Relaxed crystal structures

NaRu2Ge2 (I4/mmm), relaxed in r2SCAN:
{"group": "I4/mmm", "cell": {"a": 4.138, "c": 10.268}, "sites": [["Na", "2a", 0, 0, 0], ["Ru", "4d", 0, 0.5, 0.25], ["Ge", "4e", 0, 0, 0.3735]]}

KRu2Ge2 (I4/mmm), relaxed in r2SCAN:
{"group": "I4/mmm", "cell": {"a": 4.266, "c": 11.12}, "sites": [["K", "2a", 0, 0, 0], ["Ru", "4d", 0, 0.5, 0.25], ["Ge", "4e", 0, 0, 0.3524]]}

LaRu2Ga2 (I4/mmm), relaxed in r2SCAN:
{"group": "I4/mmm", "cell": {"a": 4.464, "c": 9.449}, "sites": [["La", "2a", 0, 0, 0], ["Ru", "4d", 0, 0.5, 0.25], ["Ga", "4e", 0, 0, 0.361]]}

LaRu2Al2 (I4/mmm), relaxed in r2SCAN:
{"group": "I4/mmm", "cell": {"a": 4.507, "c": 9.421}, "sites": [["La", "2a", 0, 0, 0], ["Ru", "4d", 0, 0.5, 0.25], ["Al", "4e", 0, 0, 0.3515]]}

AcRu2Ga2 (I4/mmm), relaxed in r2SCAN:
{"group": "I4/mmm", "cell": {"a": 4.496, "c": 9.73}, "sites": [["Ac", "2a", 0, 0, 0], ["Ru", "4d", 0, 0.5, 0.25], ["Ga", "4e", 0, 0, 0.3583]]}

YRu2Ga2 (I4/mmm), relaxed in r2SCAN:
{"group": "I4/mmm", "cell": {"a": 4.445, "c": 9.072}, "sites": [["Y", "2a", 0, 0, 0], ["Ru", "4d", 0, 0.5, 0.25], ["Ga", "4e", 0, 0, 0.3584]]}

AcRu2Ga2 (I4/mmm), relaxed in PBEsol:
{"group": "I4/mmm", "cell": {"a": 4.439, "c": 9.665}, "sites": [["Ac", "2a", 0, 0, 0], ["Ru", "4d", 0, 0.5, 0.25], ["Ga", "4e", 0, 0, 0.363]]}
